Relaxed structures from a DFT study of Ti on Hf's site next to interstitial H in HfSiO4 (I41/amd)

They can include metastable forms, forms that only their symmetry keeps from distorting, and reference structures, such as a clean host or a free molecule. Many lattices were held, and may come from another functional. Learned potentials proposed many of the starting structures, and made any amorphous part.

A supercell with the defect (1 H, 15 Hf, 64 O, 16 Si and 1 Ti atoms, charge +1), relaxed in r2SCAN:
97
Lattice="-6.5812 -6.5812 -5.9708 -6.5812 6.5812 5.9708 -6.5812 6.5812 -5.9708" pbc="T T T"
O -13.168 0.433 -10.772
Si -13.168 1.65 -9.697
O -14.378 1.649 -8.615
O -11.95 1.662 -8.625
Hf -9.875 1.651 -8.206
O -9.887 3.751 -7.857
O -9.854 -2.861 -7.81
O -9.87 -0.432 -7.808
O -16.45 3.718 -7.797
O -13.158 3.725 -7.131
Si -9.863 -1.646 -6.733
Hf -13.166 1.651 -6.722
Si -16.449 4.931 -6.716
Si -9.879 4.939 -6.74
O -11.087 1.661 -6.304
O -8.662 1.654 -6.305
O -11.077 -1.653 -5.656
O -8.651 4.943 -5.673
O -8.658 -1.644 -5.643
O -17.661 4.913 -5.632
O -15.235 4.941 -5.637
O -11.081 4.923 -5.645
Hf -6.599 -1.649 -5.245
Si -9.874 1.648 -5.221
Hf -13.153 4.945 -5.22
Hf -6.582 4.933 -5.206
O -6.588 -3.717 -4.809
O -13.136 0.421 -4.812
O -6.583 0.418 -4.804
O -13.175 2.862 -4.806
O -6.585 2.852 -4.817
O -13.157 7.032 -4.818
O -9.881 0.427 -4.149
O -9.867 2.86 -4.138
O -9.873 7.009 -4.14
O -16.459 7.057 -4.138
Hf -9.858 -1.65 -3.735
Si -13.144 1.647 -3.74
Si -6.59 1.641 -3.734
Hf -16.446 4.932 -3.746
Hf -9.873 4.934 -3.726
Si -13.167 8.238 -3.728
O -5.342 -1.657 -3.318
O -7.772 -1.645 -3.327
O -14.373 4.944 -3.325
O -11.945 4.936 -3.32
O -7.793 4.932 -3.327
O -5.361 4.929 -3.324
O -14.38 1.513 -2.68
O -5.376 1.641 -2.654
O -14.382 8.227 -2.651
O -11.951 8.228 -2.651
O -7.799 1.643 -2.65
O -11.95 1.667 -2.646
Si -6.577 4.935 -2.254
Si -6.58 -1.645 -2.23
Hf -3.319 1.641 -2.236
Hf -9.871 1.653 -2.232
Si -13.161 4.932 -2.247
Hf -9.874 8.213 -2.229
O -3.346 -0.438 -1.857
O -9.883 -0.436 -1.827
O -9.863 3.724 -1.803
O -9.866 6.139 -1.798
O -6.57 -0.426 -1.167
O -13.18 3.712 -1.174
O -6.577 3.725 -1.167
O -13.153 6.137 -1.157
O -6.575 6.148 -1.174
O -13.18 10.289 -1.181
Hf -13.156 1.649 -0.731
Hf -6.591 1.646 -0.745
Si -9.847 4.929 -0.707
Hf -13.162 8.21 -0.745
O -2.082 1.626 -0.343
O -11.089 1.674 -0.321
O -8.659 1.665 -0.322
O -4.513 1.661 -0.325
O -11.088 8.196 -0.322
O -8.655 8.19 -0.317
O -11.075 4.913 0.377
O -8.649 4.928 0.387
Si -3.29 1.642 0.748
Hf -6.556 4.939 0.683
Si -9.874 1.693 0.755
Si -9.873 8.158 0.758
O -6.622 2.898 1.193
O -9.879 2.94 1.824
O -3.281 2.86 1.822
O -9.882 6.909 1.825
O -9.865 9.379 1.837
Ti -10.066 4.892 2.235
O -5.388 4.907 2.624
O -7.842 5.178 2.76
H -8.018 6.149 2.794
Si -6.495 4.944 3.783
O -6.495 6.154 4.838

A supercell with the defect (1 H, 15 Hf, 64 O, 16 Si and 1 Ti atoms, charge +1), relaxed in HSE06:
97
Lattice="-6.5812 -6.5812 -5.9708 -6.5812 6.5812 5.9708 -6.5812 6.5812 -5.9708" pbc="T T T"
O -13.169 0.437 -10.774
Si -13.168 1.65 -9.697
O -14.376 1.649 -8.613
O -11.953 1.662 -8.622
Hf -9.875 1.652 -8.206
O -9.892 3.757 -7.865
O -9.857 -2.859 -7.814
O -9.87 -0.434 -7.811
O -16.45 3.721 -7.799
O -13.159 3.727 -7.13
Si -9.864 -1.647 -6.735
Hf -13.166 1.651 -6.722
Si -16.449 4.931 -6.716
Si -9.879 4.939 -6.742
O -11.083 1.66 -6.307
O -8.665 1.655 -6.308
O -11.075 -1.653 -5.654
O -8.654 4.941 -5.673
O -8.661 -1.645 -5.643
O -17.657 4.914 -5.629
O -15.238 4.939 -5.633
O -11.079 4.924 -5.645
Hf -6.602 -1.648 -5.248
Si -9.873 1.648 -5.221
Hf -13.153 4.944 -5.22
Hf -6.582 4.933 -5.206
O -6.587 -3.718 -4.81
O -13.137 0.422 -4.814
O -6.585 0.421 -4.808
O -6.587 2.849 -4.818
O -13.174 2.858 -4.809
O -13.158 7.034 -4.819
O -9.878 0.429 -4.147
O -9.867 2.858 -4.136
O -9.872 7.011 -4.138
O -16.456 7.065 -4.135
Hf -9.858 -1.65 -3.735
Si -13.145 1.644 -3.74
Si -6.59 1.64 -3.734
Hf -16.446 4.932 -3.746
Hf -9.874 4.934 -3.726
Si -13.166 8.238 -3.728
O -5.341 -1.655 -3.317
O -7.768 -1.644 -3.331
O -14.371 4.943 -3.327
O -11.949 4.937 -3.323
O -7.791 4.933 -3.329
O -5.364 4.93 -3.328
O -14.377 1.514 -2.678
O -5.379 1.639 -2.653
O -7.797 1.642 -2.647
O -11.952 1.664 -2.645
O -14.378 8.232 -2.649
O -11.953 8.226 -2.649
Si -6.577 4.935 -2.255
Si -6.581 -1.644 -2.229
Hf -3.32 1.64 -2.237
Hf -9.871 1.653 -2.231
Si -13.161 4.933 -2.248
Hf -9.873 8.213 -2.228
O -3.346 -0.442 -1.864
O -9.881 -0.439 -1.828
O -9.865 3.728 -1.804
O -9.869 6.136 -1.799
O -6.572 -0.429 -1.164
O -13.178 3.716 -1.172
O -6.575 3.727 -1.167
O -13.155 6.135 -1.156
O -6.574 6.144 -1.172
O -13.173 10.293 -1.176
Hf -13.155 1.649 -0.73
Hf -6.59 1.645 -0.745
Si -9.845 4.929 -0.705
Hf -13.162 8.211 -0.745
O -2.084 1.628 -0.345
O -11.086 1.675 -0.323
O -8.662 1.669 -0.324
O -4.51 1.658 -0.328
O -11.085 8.196 -0.324
O -8.658 8.189 -0.319
O -11.07 4.913 0.386
O -8.649 4.926 0.389
Si -3.29 1.642 0.748
Hf -6.556 4.938 0.678
Si -9.874 1.698 0.755
Si -9.874 8.154 0.758
O -6.617 2.894 1.189
O -9.882 2.945 1.824
O -3.281 2.858 1.824
O -9.884 6.907 1.824
O -9.865 9.372 1.841
Ti -10.079 4.892 2.237
O -5.39 4.908 2.624
O -7.838 5.179 2.766
H -8.015 6.145 2.804
Si -6.493 4.945 3.785
O -6.494 6.152 4.843

A supercell with the defect (1 H, 15 Hf, 64 O, 16 Si and 1 Ti atoms, charge +1), relaxed in PBEsol:
97
Lattice="-6.5812 -6.5812 -5.9708 -6.5812 6.5812 5.9708 -6.5812 6.5812 -5.9708" pbc="T T T"
O -13.167 0.43 -10.781
Si -13.168 1.649 -9.698
O -14.38 1.648 -8.606
O -11.947 1.663 -8.616
Hf -9.874 1.652 -8.207
O -9.879 3.751 -7.869
O -9.849 -2.865 -7.82
O -9.873 -0.43 -7.818
O -16.45 3.716 -7.808
O -13.157 3.723 -7.121
Si -9.863 -1.647 -6.733
Hf -13.165 1.652 -6.723
Si -16.451 4.93 -6.717
Si -9.879 4.938 -6.739
O -11.088 1.666 -6.315
O -8.659 1.652 -6.314
O -8.649 4.947 -5.663
O -11.08 -1.656 -5.647
O -8.656 -1.642 -5.633
O -17.664 4.908 -5.622
O -15.234 4.943 -5.629
O -11.083 4.919 -5.635
Hf -6.596 -1.65 -5.243
Si -9.874 1.648 -5.221
Hf -13.154 4.945 -5.222
Hf -6.582 4.931 -5.208
O -6.59 -3.717 -4.819
O -13.123 0.42 -4.829
O -6.582 0.416 -4.814
O -13.181 2.865 -4.813
O -6.589 2.854 -4.828
O -13.154 7.028 -4.828
O -9.885 0.425 -4.139
O -9.866 2.862 -4.128
O -9.872 7.006 -4.131
O -16.46 7.054 -4.13
Hf -9.859 -1.651 -3.736
Si -13.142 1.643 -3.742
Si -6.592 1.641 -3.735
Hf -16.446 4.932 -3.746
Hf -9.873 4.934 -3.725
Si -13.165 8.236 -3.728
O -5.338 -1.658 -3.328
O -7.774 -1.643 -3.336
O -14.377 4.947 -3.336
O -11.943 4.935 -3.329
O -7.796 4.932 -3.337
O -5.359 4.926 -3.332
O -14.385 1.475 -2.679
O -7.802 1.641 -2.64
O -5.376 1.644 -2.645
O -11.95 1.672 -2.635
O -14.382 8.221 -2.641
O -11.947 8.227 -2.642
Si -6.578 4.933 -2.253
Si -6.577 -1.644 -2.231
Hf -3.322 1.64 -2.238
Hf -9.872 1.652 -2.231
Si -13.162 4.931 -2.247
Hf -9.873 8.213 -2.23
O -3.354 -0.438 -1.869
O -9.889 -0.434 -1.836
O -9.86 3.723 -1.811
O -9.866 6.141 -1.806
O -6.568 -0.423 -1.157
O -13.188 3.705 -1.168
O -6.581 3.723 -1.156
O -6.578 6.15 -1.165
O -13.187 10.286 -1.172
O -13.152 6.137 -1.147
Hf -13.155 1.645 -0.729
Hf -6.591 1.646 -0.744
Si -9.849 4.929 -0.705
Hf -13.162 8.208 -0.746
O -2.08 1.622 -0.357
O -11.09 1.677 -0.329
O -8.657 1.662 -0.333
O -4.515 1.661 -0.335
O -11.09 8.2 -0.332
O -8.652 8.189 -0.327
O -11.08 4.911 0.386
O -8.653 4.929 0.408
Si -3.289 1.641 0.747
Hf -6.559 4.941 0.686
Si -9.872 1.695 0.756
Si -9.873 8.158 0.758
O -6.626 2.899 1.184
O -9.87 2.943 1.836
O -3.278 2.861 1.831
O -9.887 6.907 1.834
O -9.861 9.382 1.847
Ti -10.052 4.898 2.24
O -5.39 4.9 2.612
O -7.847 5.209 2.755
H -8.014 6.203 2.819
Si -6.5 4.944 3.781
O -6.486 6.154 4.851

A supercell with the defect (1 H, 15 Hf, 64 O, 16 Si and 1 Ti atoms, charge +1), relaxed in RPBE:
97
Lattice="-6.5812 -6.5812 -5.9708 -6.5812 6.5812 5.9708 -6.5812 6.5812 -5.9708" pbc="T T T"
O -13.165 0.426 -10.771
Si -13.168 1.649 -9.698
O -14.383 1.645 -8.615
O -11.943 1.666 -8.627
Hf -9.874 1.652 -8.206
O -9.871 3.748 -7.859
O -9.844 -2.867 -7.81
O -9.876 -0.425 -7.807
O -16.447 3.712 -7.798
O -13.161 3.719 -7.132
Si -9.862 -1.646 -6.734
Hf -13.165 1.652 -6.722
Si -16.451 4.93 -6.717
Si -9.879 4.939 -6.74
O -8.656 1.649 -6.304
O -11.091 1.67 -6.305
O -11.083 -1.66 -5.658
O -8.645 4.952 -5.674
O -8.653 -1.637 -5.643
O -17.667 4.902 -5.632
O -15.23 4.946 -5.64
O -11.086 4.913 -5.645
Hf -6.596 -1.65 -5.244
Si -9.874 1.648 -5.221
Hf -13.153 4.946 -5.222
Hf -6.583 4.931 -5.207
O -6.594 -3.713 -4.809
O -13.119 0.417 -4.816
O -6.579 0.412 -4.804
O -13.186 2.87 -4.803
O -6.591 2.857 -4.818
O -13.149 7.026 -4.818
O -9.889 0.421 -4.149
O -9.862 2.865 -4.138
O -16.463 7.049 -4.14
O -9.877 7.002 -4.142
Hf -9.859 -1.65 -3.736
Si -13.143 1.646 -3.741
Si -6.591 1.641 -3.735
Hf -16.445 4.932 -3.747
Hf -9.872 4.934 -3.726
Si -13.166 8.236 -3.728
O -5.335 -1.663 -3.32
O -7.779 -1.64 -3.325
O -11.939 4.932 -3.318
O -7.799 4.935 -3.327
O -5.354 4.924 -3.321
O -14.38 4.952 -3.326
O -14.387 1.488 -2.684
O -7.806 1.637 -2.651
O -5.372 1.649 -2.655
O -14.386 8.215 -2.651
O -11.943 8.231 -2.652
O -11.945 1.677 -2.645
Si -6.578 4.934 -2.254
Si -6.577 -1.644 -2.232
Hf -3.321 1.642 -2.237
Hf -9.872 1.652 -2.231
Si -13.162 4.931 -2.247
Hf -9.873 8.213 -2.229
O -3.362 -0.432 -1.856
O -9.893 -0.431 -1.826
O -9.854 3.719 -1.801
O -9.868 6.144 -1.796
O -6.564 -0.42 -1.168
O -13.192 3.703 -1.178
O -6.585 3.719 -1.167
O -13.147 6.141 -1.157
O -6.576 6.154 -1.175
O -13.195 10.281 -1.185
Hf -13.156 1.647 -0.73
Hf -6.591 1.646 -0.745
Si -9.847 4.929 -0.705
Hf -13.162 8.207 -0.745
O -2.077 1.618 -0.346
O -11.094 1.682 -0.317
O -8.654 1.656 -0.323
O -4.519 1.669 -0.324
O -11.094 8.205 -0.321
O -8.649 8.186 -0.316
O -11.083 4.906 0.374
O -8.65 4.932 0.399
Si -3.289 1.642 0.748
Hf -6.559 4.94 0.684
Si -9.872 1.694 0.757
Si -9.874 8.158 0.759
O -6.634 2.904 1.196
O -9.861 2.946 1.826
O -3.274 2.865 1.821
O -9.892 6.904 1.823
O -9.857 9.386 1.837
Ti -10.052 4.896 2.237
O -5.387 4.896 2.62
O -7.854 5.2 2.766
H -8.009 6.182 2.817
Si -6.499 4.942 3.781
O -6.479 6.157 4.839
